Relaxed point defects in Ge3F8 (P21/c)

Each is one defect in a periodic cell, named by the atoms that it adds and removes. Nearby atoms may have rearranged, and its site needn't be the most stable one. Unless it was free, the lattice is the bulk crystal's, which may come from another functional.

S in place of one Ge atom (F64Ge23S, charge -2), loosely relaxed in r2SCAN+rVV10:
88
Lattice="0 -10.077 0 9.7193 -5.0385 -0.0039 0.1651 0 11.6969" pbc="T T T"
Ge 9.641 -5.156 -0.003
Ge 5.02 -4.932 0.078
F 6.339 -9.074 0.26
F 1.603 -4.143 0.304
F 1.044 -6.652 0.4
F 6.401 -3.88 0.478
F 5.744 -11.531 0.637
F 0.794 -1.597 0.595
F 1.227 -9.2 0.692
F 6.083 -6.32 0.879
F 8.088 -7.734 1.327
F 8.596 -5.169 1.548
F 9.245 -10.021 1.564
F 4.26 -9.713 1.642
F 4.265 -4.597 1.699
Ge 2.393 -1.861 2.014
Ge 7.196 -12.046 2.099
Ge 2.018 -7.469 2.118
Ge 7.275 -6.613 2.365
F 6.623 -10.307 2.845
F 0.382 -7.647 2.812
F 1.107 -3.113 2.841
F 1.695 -10.566 2.899
F 5.829 -7.71 2.883
F 1.865 -5.527 2.895
F 6.452 -5.044 2.948
F 5.564 -12.734 3.007
Ge 0.374 -4.667 3.691
Ge 5.16 -9.424 3.789
Ge 4.857 -4.268 3.861
S 8.592 -6.736 4.093
F 7.916 -12.184 4.209
F 3.21 -7.358 4.338
F 3.266 -2.221 4.352
F 6.624 -8.978 5.066
F 1.756 -4.081 5.245
F 6.39 -3.91 5.233
F 1.633 -9.145 5.449
F 5.838 -6.518 5.372
F 5.833 -11.501 5.471
F 1.073 -6.602 5.57
F 1.06 -1.635 5.673
Ge 7.349 -7.412 5.821
Ge 7.27 -12.506 5.872
Ge 2.448 -7.683 5.944
Ge 2.516 -2.579 5.966
F 8.7 -13.472 6.28
F 3.967 -8.538 6.43
F 8.765 -8.411 6.387
F 3.998 -3.515 6.367
F 8.101 -10.966 6.49
F 3.316 -6.083 6.612
F 3.298 -11.117 6.651
F 7.978 -5.874 6.776
F 6.543 -7.814 7.385
F 6.591 -12.756 7.532
F 1.868 -2.965 7.626
Ge 9.595 -10.375 7.712
F 1.826 -7.806 7.683
Ge 9.594 -5.348 7.713
Ge 4.788 -5.574 7.792
Ge 4.788 -10.484 7.854
F 9.08 -12.113 8.711
F 9.154 -7.078 8.724
F 4.234 -12.18 8.793
F 3.307 -9.669 8.849
F 8.196 -9.623 8.77
F 4.225 -7.159 8.84
F 8.248 -4.474 8.841
F 3.44 -4.655 8.888
Ge 7.669 -12.905 9.741
Ge 2.707 -8.011 9.714
Ge 2.799 -2.993 9.738
Ge 7.76 -7.889 9.817
F 1.002 -5.343 9.901
F 5.708 -10.383 9.99
F 0.951 -10.247 10.116
F 5.919 -5.293 10.177
F 9.263 -8.61 10.911
F 4.194 -8.55 11.045
F 8.448 -6.081 10.982
F 4.312 -3.482 11.052
F 9.013 -13.647 11.165
F 8.571 -11.062 11.17
F 3.592 -10.996 11.308
F 3.861 -6.049 11.46
Ge 0.353 -5.125 11.58
Ge 5.066 -10.048 11.661

S in place of one Ge atom (F64Ge23S, charge -4), relaxed in r2SCAN+rVV10:
88
Lattice="0 -10.077 0 9.7193 -5.0385 -0.0039 0.1651 0 11.6969" pbc="T T T"
Ge 0.123 -10.004 0.04
F 1.107 -6.526 0.327
F 1.583 -4.013 0.316
F 6.415 -3.985 0.314
F 6.438 -9.127 0.354
F 5.807 -6.508 0.451
F 5.744 -11.571 0.573
F 1.559 -9.073 0.605
F 0.838 -1.483 0.746
F 4.25 -4.672 1.508
F 9.308 -10.005 1.607
F 4.274 -9.698 1.592
F 8.973 -4.667 1.551
Ge 7.117 -12.154 1.977
Ge 2.215 -7.233 2.046
Ge 2.391 -1.926 2.114
Ge 7.756 -7.066 2.444
F 1.993 -5.364 2.721
F 6.438 -5.167 2.744
F 5.553 -12.876 2.843
F 6.47 -10.489 2.846
F 0.598 -7.493 2.765
F 1.873 -10.538 2.984
F 5.834 -7.811 2.954
F 0.945 -3.004 2.975
F 8.205 -8.695 3.323
Ge 4.926 -4.567 3.545
Ge 5.111 -9.395 3.742
Ge 0.317 -4.745 3.658
F 7.938 -12.246 4.189
F 2.989 -7.351 4.337
F 3.381 -2.388 4.302
S 8.337 -6.156 4.632
F 6.508 -8.951 5.159
F 6.341 -3.907 5.177
F 1.837 -4.181 5.298
F 5.775 -11.485 5.388
F 1.444 -9.169 5.445
F 1.213 -1.723 5.45
F 5.557 -6.603 5.562
F 0.882 -6.677 5.658
Ge 7.175 -12.508 5.793
Ge 2.612 -2.671 5.922
Ge 2.299 -7.701 5.974
Ge 7.132 -7.408 6.016
F 8.634 -13.536 6.255
F 8.034 -11.008 6.447
F 3.805 -8.591 6.365
F 4.063 -3.596 6.429
F 8.62 -8.411 6.491
F 3.382 -11.17 6.557
F 3.112 -6.124 6.646
Ge 9.424 -5.274 6.827
F 7.572 -5.998 7.283
F 6.559 -12.793 7.461
F 6.326 -8.041 7.498
F 1.895 -2.892 7.572
Ge 9.486 -10.174 7.714
F 1.71 -7.963 7.698
Ge 4.68 -5.518 7.736
Ge 4.827 -10.496 7.823
F 8.585 -14.414 8.745
F 9.109 -11.942 8.666
F 4.271 -12.159 8.765
F 3.361 -9.69 8.821
F 4.113 -7.161 8.776
F 3.338 -4.598 8.84
F 8.13 -9.567 8.86
F 9.358 -7.253 8.892
Ge 7.826 -12.995 9.652
Ge 2.696 -8.06 9.722
Ge 7.867 -7.647 9.836
Ge 2.812 -2.922 9.761
F 5.873 -5.195 9.891
F 0.929 -5.088 9.883
F 5.775 -10.339 9.981
F 1.144 -10.268 10.193
F 9.281 -13.476 11.023
F 4.302 -8.502 11.006
F 4.342 -3.458 10.969
F 3.694 -5.903 11.139
F 8.579 -5.907 11.111
F 8.598 -10.994 11.206
F 9.132 -8.504 11.212
F 3.663 -10.97 11.27
Ge 5.129 -10.011 11.637
Ge 0.347 -5.024 11.585
Ge 5.191 -5.037 11.565

S in place of one Ge atom (F64Ge23S, charge -3, atomic moments summing to 0.8 μB), loosely relaxed in r2SCAN+rVV10:
88
Lattice="0 -10.077 0 9.7193 -5.0385 -0.0039 0.1651 0 11.6969" pbc="T T T"
F 6.416 -9.148 0.302
F 1.622 -4.133 0.334
F 1.05 -6.647 0.424
F 6.425 -4.059 0.383
F 0.918 -1.564 0.543
F 5.772 -11.59 0.6
F 1.432 -9.158 0.563
F 5.771 -6.541 0.6
F 8.244 -7.77 1.318
F 8.876 -5.002 1.547
F 9.269 -10.034 1.567
F 4.28 -9.772 1.615
F 4.278 -4.672 1.615
Ge 2.432 -1.846 2.006
Ge 7.143 -12.143 2.16
Ge 2.051 -7.416 2.152
Ge 7.289 -6.688 2.326
F 0.429 -7.658 2.829
F 1.113 -3.095 2.818
F 1.722 -10.525 2.856
F 6.665 -10.366 2.871
F 5.756 -7.913 2.911
F 1.875 -5.502 2.917
F 5.422 -12.595 3.016
F 6.54 -4.685 3.022
Ge 0.344 -4.629 3.662
Ge 5.144 -9.503 3.792
Ge 4.917 -4.285 3.773
S 8.626 -6.902 4.121
F 7.855 -12.264 4.261
F 3.137 -7.421 4.332
F 3.168 -2.153 4.394
F 6.578 -9.027 5.141
F 1.673 -4.044 5.262
F 5.817 -6.555 5.36
F 6.308 -3.931 5.379
F 5.792 -11.527 5.533
F 1.573 -9.14 5.509
F 1.03 -6.604 5.578
Ge 7.318 -7.448 5.841
F 0.994 -1.602 5.76
Ge 7.218 -12.542 5.936
Ge 2.407 -7.673 5.972
Ge 2.458 -2.559 5.999
F 8.669 -13.491 6.332
F 3.925 -8.549 6.437
F 3.932 -3.495 6.388
F 8.067 -10.985 6.499
F 8.726 -8.471 6.461
F 3.295 -6.084 6.567
F 3.242 -11.097 6.702
F 7.951 -5.895 6.801
F 6.51 -7.807 7.418
F 6.578 -12.739 7.616
Ge 9.548 -10.325 7.701
F 1.807 -7.77 7.71
Ge 9.571 -5.301 7.703
F 1.819 -2.968 7.657
Ge 4.767 -10.455 7.838
Ge 4.789 -5.541 7.767
F 9.054 -12.086 8.72
F 9.14 -7.053 8.741
F 4.223 -12.153 8.798
F 8.178 -9.59 8.801
F 4.226 -7.141 8.802
F 3.436 -4.629 8.843
F 3.333 -9.633 8.869
F 8.228 -4.462 8.862
Ge 7.692 -12.889 9.802
Ge 2.756 -7.964 9.777
Ge 2.826 -2.988 9.776
Ge 7.798 -7.842 9.886
F 1.05 -5.364 9.919
F 5.766 -10.378 9.977
F 5.848 -5.306 10.009
F 0.984 -10.24 10.066
F 9.345 -8.588 10.878
F 4.295 -8.536 11.042
F 8.516 -6.024 11.034
F 4.361 -3.48 11.015
F 9.132 -13.58 11.105
F 8.59 -11.022 11.162
F 3.682 -5.952 11.245
F 3.644 -10.996 11.263
Ge 5.127 -10.074 11.648
Ge 0.385 -5.121 11.582
Ge 5.154 -5.041 11.663
Ge 0.202 -0.052 11.691

S in place of one Ge atom (F64Ge23S, charge -1, atomic moments summing to 0.7 μB), loosely relaxed in r2SCAN+rVV10:
88
Lattice="0 -10.077 0 9.7193 -5.0385 -0.0039 0.1651 0 11.6969" pbc="T T T"
Ge 4.972 -4.92 0.119
F 6.217 -9.046 0.325
F 1.656 -4.191 0.268
F 6.367 -3.889 0.539
F 1.228 -9.251 0.647
F 1.009 -6.701 0.566
F 0.815 -1.623 0.575
F 5.664 -11.53 0.65
F 6.056 -6.338 0.861
F 8.08 -7.791 1.263
F 8.565 -5.276 1.52
F 9.241 -9.92 1.607
F 4.115 -9.76 1.645
F 4.249 -4.641 1.75
Ge 2.514 -1.718 1.965
Ge 7.164 -12.066 2.08
Ge 7.26 -6.65 2.267
Ge 1.653 -8.054 2.553
F 1.32 -3.206 2.633
F 9.624 -13.246 2.734
F 1.6 -10.497 2.844
F 6.586 -10.294 2.854
F 5.881 -7.721 2.902
F 5.588 -12.768 3.026
F 6.556 -5.136 3.018
F 1.233 -5.763 3.24
Ge 0.202 -4.326 3.55
Ge 5.212 -9.449 3.902
S 8.692 -6.97 3.984
Ge 4.901 -4.307 3.964
F 7.944 -12.055 4.211
F 3.177 -2.062 4.255
F 3.39 -6.739 4.406
F 1.793 -8.673 4.788
F 6.702 -8.998 5.112
F 1.541 -3.859 5.091
F 6.437 -3.864 5.236
F 6.006 -6.509 5.348
F 5.87 -11.451 5.462
F 1.075 -1.38 5.673
Ge 2.581 -7.437 5.845
F 1.122 -6.401 5.762
Ge 7.329 -12.446 5.863
Ge 7.432 -7.446 5.887
Ge 2.464 -2.453 5.889
F 8.745 -13.434 6.235
F 4.035 -8.459 6.164
F 3.91 -3.482 6.158
F 8.858 -8.42 6.389
F 8.175 -10.933 6.508
F 3.352 -11.073 6.615
F 8.118 -5.886 6.645
F 3.376 -6.019 6.829
F 1.919 -8.033 7.442
F 6.611 -7.801 7.437
F 6.631 -12.707 7.516
F 1.861 -2.925 7.525
Ge 9.687 -10.435 7.765
Ge 9.656 -5.399 7.82
Ge 4.839 -10.534 7.899
Ge 4.9 -5.567 7.981
F 9.145 -12.195 8.713
F 9.136 -7.118 8.704
F 4.259 -12.202 8.786
F 3.344 -9.689 8.846
F 8.205 -9.694 8.792
F 8.199 -4.524 8.816
F 4.32 -7.195 8.891
F 3.486 -4.639 8.962
Ge 7.69 -12.93 9.722
Ge 2.72 -8.031 9.679
Ge 2.806 -2.992 9.79
Ge 7.792 -8.03 9.856
F 5.674 -10.354 10.021
F 1.053 -5.496 9.952
F 0.94 -10.282 10.077
F 5.896 -5.233 10.206
F 9.345 -8.688 10.885
F 8.445 -6.133 10.949
F 4.063 -8.568 11.084
F 4.282 -3.441 11.116
F 8.993 -13.707 11.171
F 8.582 -11.08 11.241
F 3.535 -11.022 11.266
F 3.851 -6.042 11.434
Ge 0.418 -5.22 11.627
Ge 4.988 -10.05 11.682
Ge 9.793 -5.213 11.657

S in place of one Ge atom (F64Ge23S, charge +2), loosely relaxed in HSE06:
88
Lattice="0 -10.077 0 9.7193 -5.0385 -0.0039 0.1651 0 11.6969" pbc="T T T"
Ge 4.76 -10.073 0.022
F 8.325 -5.721 0.046
F 6.201 -9.12 0.478
F 6.24 -4.065 0.499
F 1.438 -3.946 0.456
F 5.618 -6.56 0.592
F 0.936 -6.415 0.599
F 5.585 -11.612 0.662
F 0.824 -1.457 0.737
F 1.197 -9.096 0.854
F 9.018 -9.781 1.605
F 3.981 -4.895 1.582
Ge 2.289 -2.539 1.609
F 4.049 -9.842 1.683
Ge 2.641 -6.671 1.652
Ge 7.014 -12.182 1.951
Ge 7.036 -7.249 1.966
F 1.745 -5.408 2.84
F 9.136 -4.99 2.779
F 6.472 -10.537 2.894
F 5.569 -8.016 2.939
F 6.496 -5.54 2.88
F 0.872 -2.942 2.87
F 5.628 -3.005 2.954
F 1.595 -10.242 3.272
F 0.579 -8.219 3.372
Ge 5.001 -9.703 3.836
S 0.387 -9.615 3.938
Ge 0.276 -4.554 3.882
Ge 5.151 -4.665 3.974
F 8.041 -12.326 4.187
F 8.078 -7.372 4.164
F 3.201 -7.301 4.164
F 3.226 -2.164 4.163
F 1.742 -4.026 5.142
F 6.523 -9.137 5.183
F 6.593 -4.093 5.21
F 1.72 -9.061 5.308
F 1.108 -6.557 5.426
F 5.93 -6.634 5.381
F 1.061 -1.588 5.434
F 5.922 -11.686 5.472
Ge 7.39 -12.608 5.832
Ge 7.347 -7.633 5.79
Ge 2.574 -7.496 5.826
Ge 2.563 -2.489 5.784
F 8.837 -13.576 6.232
F 3.995 -3.449 6.223
F 3.989 -8.475 6.274
F 8.812 -8.544 6.26
F 8.152 -6.068 6.431
F 3.407 -5.973 6.43
F 8.213 -11.075 6.458
F 3.334 -11.038 6.477
F 6.738 -12.901 7.511
F 6.669 -7.864 7.469
F 1.881 -7.718 7.503
F 1.861 -2.809 7.457
Ge 9.647 -10.484 7.724
Ge 9.594 -5.523 7.65
Ge 4.801 -10.497 7.774
Ge 4.839 -5.468 7.769
F 4.23 -12.18 8.685
F 9.117 -12.155 8.671
F 3.332 -9.634 8.725
F 4.25 -7.126 8.726
F 9.015 -7.127 8.729
F 3.362 -4.633 8.719
F 8.162 -9.687 8.753
F 8.247 -4.636 8.768
Ge 2.711 -2.956 9.491
Ge 7.658 -13.014 9.585
Ge 7.521 -8.053 9.565
Ge 2.736 -7.971 9.551
F 1.07 -10.478 10.028
F 5.767 -5.294 10.018
F 5.65 -10.324 10.083
F 0.895 -5.167 10.068
F 9.3 -13.587 10.898
F 4.063 -8.573 11.104
F 9.014 -8.494 11.06
F 4.166 -3.546 11.052
F 8.452 -11.064 11.226
F 3.551 -6.006 11.25
F 3.49 -11.057 11.304
Ge 0.335 -10.057 11.538
Ge 9.809 -10.022 11.647
Ge 5.039 -5.022 11.623

S in place of one Ge atom (F64Ge23S, charge +1, atomic moments summing to 0.8 μB), loosely relaxed in HSE06:
88
Lattice="0 -10.077 0 9.7193 -5.0385 -0.0039 0.1651 0 11.6969" pbc="T T T"
Ge 4.79 -10.065 0.012
Ge 9.678 -10.081 -0.001
F 6.25 -9.138 0.417
F 6.279 -4.066 0.503
F 1.46 -4.002 0.488
F 1.362 -9.127 0.561
F 0.951 -6.469 0.648
F 5.675 -6.542 0.639
F 5.605 -11.612 0.684
F 0.776 -1.54 0.709
F 9.042 -9.829 1.649
F 8.864 -4.803 1.562
Ge 2.233 -2.497 1.586
F 4.118 -9.779 1.683
Ge 2.694 -6.726 1.67
F 4.058 -4.917 1.66
Ge 7.024 -12.174 1.952
Ge 7.172 -7.106 2.025
F 6.503 -10.535 2.917
F 5.683 -7.971 2.92
F 1.809 -5.433 2.866
F 0.869 -2.99 2.892
F 6.567 -5.472 2.952
F 5.636 -2.996 2.992
F 0.507 -8.105 3.06
F 1.148 -10.298 3.253
Ge 5.033 -9.617 3.812
S 0.059 -9.374 3.78
Ge 0.333 -4.609 3.914
Ge 5.143 -4.635 4.008
F 3.184 -2.093 4.145
F 3.252 -7.377 4.188
F 8.1 -7.299 4.165
F 8.113 -12.458 4.254
F 6.556 -9.093 5.176
F 1.759 -4.006 5.168
F 6.57 -4.093 5.284
F 5.971 -11.663 5.444
F 1.742 -9.078 5.406
F 1.141 -6.575 5.399
F 5.961 -6.612 5.407
F 1.056 -1.576 5.532
Ge 2.57 -7.564 5.848
Ge 7.39 -7.601 5.814
Ge 2.572 -2.447 5.776
Ge 7.385 -12.617 5.9
F 8.839 -8.554 6.22
F 4.001 -3.431 6.167
F 8.813 -13.581 6.364
F 4.027 -8.464 6.363
F 8.222 -6.059 6.442
F 3.408 -6.006 6.431
F 8.225 -11.086 6.498
F 3.389 -11.034 6.479
F 6.67 -12.855 7.542
F 6.713 -7.839 7.48
F 1.931 -2.802 7.495
F 1.873 -7.676 7.556
Ge 9.633 -5.45 7.734
Ge 4.82 -10.476 7.812
Ge 9.643 -10.52 7.811
Ge 4.812 -5.554 7.799
F 4.228 -12.184 8.692
F 3.295 -9.679 8.745
F 9.116 -7.151 8.701
F 3.35 -4.636 8.731
F 9.081 -12.16 8.758
F 8.207 -9.655 8.802
F 4.197 -7.143 8.781
F 8.18 -4.635 8.762
Ge 2.686 -2.945 9.448
Ge 2.66 -8.048 9.599
Ge 7.608 -13.056 9.68
Ge 7.642 -7.956 9.663
F 5.651 -10.371 10.066
F 0.948 -10.344 10.092
F 5.726 -5.314 10.052
F 0.919 -5.24 10.111
F 9.081 -13.587 10.996
F 4.112 -8.575 11.07
F 9.067 -8.554 11.09
F 4.161 -3.573 11.127
F 8.469 -6.018 11.175
F 3.528 -11.066 11.34
F 8.457 -11.088 11.284
F 3.554 -6.035 11.367
Ge 5.055 -5.026 11.678
Ge 9.865 -5.028 11.671

S in place of one Ge atom (F64Ge23S), loosely relaxed in HSE06:
88
Lattice="0 -10.077 0 9.7193 -5.0385 -0.0039 0.1651 0 11.6969" pbc="T T T"
Ge 4.934 -4.908 0.09
F 1.723 -4.077 0.211
F 6.245 -9.082 0.341
F 6.339 -3.911 0.514
F 1.186 -9.168 0.608
F 0.838 -1.556 0.6
F 5.647 -11.555 0.658
F 6.011 -6.34 0.84
F 1.093 -6.493 0.874
F 8.085 -7.745 1.153
F 8.541 -5.263 1.477
F 4.115 -9.814 1.645
F 4.215 -4.633 1.709
F 9.425 -9.61 1.806
Ge 2.658 -1.617 1.84
Ge 7.201 -12.171 2.189
Ge 7.258 -6.631 2.171
Ge 1.717 -8.267 2.615
F 1.66 -3.415 2.651
F 9.677 -13.285 2.815
F 1.666 -10.413 2.769
F 6.616 -10.388 2.901
F 5.982 -7.775 2.856
F 6.604 -5.199 3.046
F 5.535 -12.84 3.063
Ge 0.147 -3.806 3.46
Ge 5.254 -9.456 3.88
S 8.747 -6.98 3.895
Ge 4.84 -4.366 3.972
F 9.311 -10.303 4.146
F 7.817 -12.373 4.216
F 3.134 -1.91 4.2
F 3.362 -6.744 4.299
F 1.839 -8.699 4.828
F 1.329 -3.64 4.992
F 6.765 -9.054 5.107
F 6.095 -6.615 5.28
F 6.297 -3.973 5.367
F 5.874 -11.522 5.543
F 1.068 -1.204 5.637
F 1.254 -6.358 5.721
Ge 2.661 -7.425 5.808
Ge 2.43 -2.305 5.819
Ge 7.275 -12.578 5.916
Ge 7.435 -7.543 5.942
F 3.751 -3.487 5.978
F 4.107 -8.458 6.067
F 8.695 -13.558 6.276
F 8.867 -8.475 6.37
F 8.178 -11.082 6.524
F 3.387 -11.018 6.569
F 8.142 -5.982 6.59
F 3.558 -6.034 6.713
F 2.023 -7.972 7.429
F 1.826 -2.815 7.432
F 6.607 -7.864 7.475
F 6.616 -12.794 7.59
Ge 9.688 -10.567 7.752
Ge 9.652 -5.397 7.807
Ge 4.877 -10.513 7.889
Ge 4.961 -5.562 8.004
F 4.248 -12.193 8.717
F 9.128 -12.249 8.744
F 9.143 -7.132 8.677
F 3.39 -9.679 8.832
F 8.259 -9.747 8.798
F 8.154 -4.567 8.796
F 4.332 -7.177 8.889
F 3.469 -4.629 8.86
Ge 7.628 -13.002 9.701
Ge 2.76 -8.028 9.689
Ge 2.802 -2.989 9.696
Ge 7.852 -8.072 9.857
F 5.701 -10.404 10.015
F 0.962 -10.267 10.061
F 1.083 -5.639 10.058
F 5.876 -5.242 10.189
F 9.444 -8.694 10.852
F 8.478 -6.122 10.907
F 4.278 -3.444 11.04
F 8.974 -13.7 11.134
F 4.127 -8.594 11.085
F 3.535 -11.011 11.289
F 3.828 -6.04 11.399
F 8.66 -10.969 11.566
Ge 9.797 -5.184 11.619
Ge 5.037 -10.082 11.669
Ge 0.523 -5.162 11.688

S in place of one Ge atom (F64Ge23S, charge -2), loosely relaxed in HSE06:
88
Lattice="0 -10.077 0 9.7193 -5.0385 -0.0039 0.1651 0 11.6969" pbc="T T T"
Ge 5.023 -4.933 0.093
F 6.321 -9.064 0.25
F 1.595 -4.144 0.286
F 1.052 -6.651 0.397
F 6.388 -3.87 0.491
F 5.751 -11.513 0.64
F 0.804 -1.584 0.589
F 1.211 -9.2 0.696
F 6.089 -6.306 0.901
F 8.079 -7.73 1.355
F 8.599 -5.188 1.548
F 9.254 -10.027 1.557
F 4.256 -9.709 1.646
F 4.267 -4.592 1.708
Ge 2.396 -1.852 2.02
Ge 7.2 -12.045 2.097
Ge 1.992 -7.478 2.128
Ge 7.278 -6.609 2.379
F 6.622 -10.31 2.848
F 0.356 -7.651 2.807
F 1.114 -3.11 2.835
F 1.706 -10.553 2.905
F 5.839 -7.704 2.886
F 1.864 -5.54 2.897
F 5.567 -12.728 3.007
F 6.457 -5.05 2.969
Ge 0.372 -4.663 3.684
Ge 5.161 -9.418 3.781
Ge 4.86 -4.259 3.868
S 8.615 -6.769 4.088
F 7.907 -12.177 4.206
F 3.198 -7.389 4.331
F 3.258 -2.219 4.361
F 6.623 -8.967 5.054
F 1.742 -4.067 5.247
F 6.378 -3.886 5.242
F 5.845 -6.51 5.371
F 5.846 -11.48 5.49
F 1.623 -9.14 5.454
F 1.082 -6.606 5.567
F 1.06 -1.624 5.677
Ge 7.351 -7.41 5.809
Ge 7.275 -12.495 5.869
Ge 2.448 -7.689 5.943
Ge 2.506 -2.573 5.969
F 8.694 -13.469 6.263
F 3.96 -8.554 6.416
F 8.763 -8.413 6.361
F 3.978 -3.518 6.366
F 8.123 -10.965 6.47
F 3.324 -6.103 6.605
F 3.3 -11.124 6.651
F 7.991 -5.878 6.752
F 6.551 -7.811 7.372
F 6.608 -12.74 7.531
F 1.863 -2.96 7.624
Ge 9.602 -10.377 7.712
F 1.829 -7.814 7.678
Ge 9.602 -5.348 7.705
Ge 4.791 -5.577 7.794
Ge 4.786 -10.486 7.862
F 9.081 -12.107 8.702
F 9.155 -7.072 8.709
F 4.23 -12.178 8.8
F 3.307 -9.666 8.849
F 8.194 -9.62 8.757
F 4.225 -7.155 8.846
F 8.247 -4.47 8.825
F 3.449 -4.653 8.885
Ge 7.671 -12.908 9.733
Ge 2.703 -8.008 9.716
Ge 2.798 -2.997 9.744
Ge 7.768 -7.893 9.807
F 1.008 -5.36 9.903
F 5.702 -10.383 10
F 0.944 -10.236 10.115
F 5.921 -5.292 10.197
F 9.263 -8.627 10.901
F 8.457 -6.089 10.977
F 4.172 -8.559 11.06
F 4.303 -3.498 11.066
F 8.997 -13.661 11.164
F 8.582 -11.074 11.17
F 3.598 -11.004 11.325
F 3.88 -6.059 11.484
Ge 0.356 -5.134 11.574
Ge 5.061 -10.044 11.665
Ge 9.803 -5.157 11.691

S in place of one Ge atom (F64Ge23S, charge -3, atomic moments summing to 0.8 μB), loosely relaxed in HSE06:
88
Lattice="0 -10.077 0 9.7193 -5.0385 -0.0039 0.1651 0 11.6969" pbc="T T T"
F 6.398 -9.145 0.289
F 1.608 -4.133 0.324
F 1.056 -6.644 0.432
F 6.407 -4.045 0.369
F 1.426 -9.153 0.548
F 0.93 -1.552 0.538
F 5.778 -11.583 0.596
F 5.789 -6.525 0.587
F 8.232 -7.774 1.339
F 8.887 -5.003 1.538
F 9.275 -10.044 1.576
F 4.285 -9.782 1.621
F 4.288 -4.69 1.626
Ge 2.431 -1.839 2.016
Ge 7.141 -12.153 2.161
Ge 2.051 -7.428 2.161
Ge 7.291 -6.692 2.354
F 0.424 -7.667 2.83
F 1.114 -3.089 2.816
F 1.729 -10.512 2.857
F 6.662 -10.372 2.866
F 5.764 -7.903 2.904
F 1.87 -5.511 2.923
F 5.42 -12.605 3.013
F 6.551 -4.69 3.03
Ge 0.341 -4.625 3.663
Ge 5.147 -9.502 3.783
Ge 4.919 -4.291 3.777
S 8.62 -6.902 4.13
F 7.851 -12.263 4.252
F 3.128 -7.434 4.329
F 3.165 -2.157 4.396
F 6.582 -9.012 5.123
F 5.839 -6.545 5.345
F 1.665 -4.029 5.268
F 6.301 -3.908 5.38
F 5.812 -11.507 5.546
F 1.562 -9.133 5.521
F 1.043 -6.598 5.585
Ge 7.328 -7.446 5.831
F 1.004 -1.593 5.76
Ge 7.226 -12.533 5.932
Ge 2.407 -7.677 5.972
Ge 2.456 -2.554 5.998
F 8.662 -13.491 6.325
F 3.92 -8.556 6.421
F 8.726 -8.47 6.447
F 3.919 -3.497 6.382
F 8.097 -10.991 6.482
F 3.304 -6.101 6.565
F 3.252 -11.103 6.694
F 7.959 -5.898 6.782
F 6.516 -7.802 7.399
F 6.592 -12.719 7.611
Ge 9.552 -10.327 7.712
F 1.815 -7.773 7.71
Ge 9.569 -5.304 7.7
F 1.821 -2.945 7.656
Ge 4.766 -10.456 7.842
Ge 4.788 -5.537 7.77
F 9.057 -12.078 8.719
F 9.139 -7.046 8.74
F 4.219 -12.152 8.803
F 8.175 -9.586 8.796
F 4.23 -7.139 8.807
F 3.431 -4.625 8.836
F 3.334 -9.628 8.87
F 8.222 -4.459 8.853
Ge 7.692 -12.89 9.799
Ge 2.757 -7.958 9.777
Ge 2.821 -2.988 9.776
Ge 7.8 -7.835 9.89
F 1.04 -5.37 9.929
F 5.752 -10.381 9.981
F 5.83 -5.291 10.005
F 0.978 -10.235 10.062
F 9.33 -8.61 10.886
F 8.528 -6.036 11.035
F 4.334 -3.498 11.031
F 9.121 -13.594 11.102
F 4.272 -8.553 11.058
F 8.597 -11.038 11.18
F 3.646 -11.008 11.278
F 3.691 -5.966 11.26
Ge 5.121 -10.081 11.65
Ge 0.383 -5.13 11.59
Ge 5.152 -5.045 11.668
Ge 0.204 -0.053 11.686

S in place of one Ge atom (F64Ge23S, charge -4), loosely relaxed in HSE06:
88
Lattice="0 -10.077 0 9.7193 -5.0385 -0.0039 0.1651 0 11.6969" pbc="T T T"
Ge 0.121 -10.012 0.05
F 6.412 -9.116 0.348
F 1.119 -6.525 0.323
F 1.572 -4.008 0.306
F 6.411 -3.976 0.304
F 5.822 -6.492 0.445
F 5.75 -11.561 0.568
F 1.548 -9.074 0.608
F 0.839 -1.477 0.763
F 4.261 -4.685 1.513
F 9.318 -10.022 1.616
F 4.267 -9.702 1.6
F 8.977 -4.676 1.558
Ge 7.114 -12.151 1.974
Ge 2.192 -7.255 2.06
Ge 2.389 -1.907 2.12
Ge 7.748 -7.05 2.457
F 2 -5.386 2.745
F 5.544 -12.881 2.832
F 6.462 -10.491 2.839
F 0.572 -7.502 2.779
F 6.451 -5.17 2.769
F 5.833 -7.8 2.948
F 1.879 -10.522 2.99
F 0.959 -3.003 2.967
F 8.219 -8.678 3.315
Ge 4.923 -4.562 3.54
Ge 5.109 -9.387 3.737
Ge 0.325 -4.74 3.654
F 7.927 -12.237 4.178
F 2.993 -7.366 4.332
F 3.372 -2.376 4.306
S 8.334 -6.16 4.641
F 6.498 -8.935 5.151
F 6.34 -3.894 5.174
F 1.826 -4.161 5.299
F 5.783 -11.476 5.392
F 1.44 -9.154 5.451
F 1.212 -1.704 5.467
F 5.564 -6.593 5.573
F 0.896 -6.661 5.655
Ge 7.178 -12.502 5.783
Ge 2.607 -2.662 5.921
Ge 2.301 -7.697 5.968
Ge 7.132 -7.413 6.016
F 8.628 -13.543 6.22
F 8.051 -11.013 6.428
F 3.797 -8.6 6.353
F 4.051 -3.595 6.418
F 8.616 -8.412 6.485
F 3.385 -11.174 6.563
F 3.124 -6.132 6.634
Ge 9.412 -5.279 6.785
F 7.571 -6.008 7.27
F 6.573 -12.784 7.453
F 6.332 -8.052 7.49
F 1.893 -2.885 7.565
Ge 9.485 -10.172 7.72
F 1.724 -7.954 7.694
Ge 4.681 -5.515 7.739
Ge 4.828 -10.497 7.831
F 8.597 -14.414 8.727
F 9.118 -11.94 8.653
F 4.265 -12.155 8.771
F 3.362 -9.684 8.818
F 4.116 -7.151 8.78
F 3.342 -4.593 8.837
F 8.121 -9.568 8.861
F 9.377 -7.269 8.902
Ge 7.839 -13.004 9.642
Ge 2.696 -8.053 9.718
Ge 7.882 -7.646 9.839
Ge 2.807 -2.927 9.757
F 5.872 -5.195 9.889
F 0.92 -5.096 9.888
F 5.761 -10.339 9.99
F 1.146 -10.28 10.212
F 9.282 -13.497 11.023
F 4.28 -8.516 11.013
F 4.333 -3.471 10.973
F 3.712 -5.913 11.147
F 8.592 -5.921 11.122
F 8.607 -11.013 11.216
F 9.115 -8.523 11.225
F 3.659 -10.981 11.289
Ge 5.118 -10.015 11.643
Ge 0.345 -5.03 11.591
Ge 5.198 -5.033 11.566
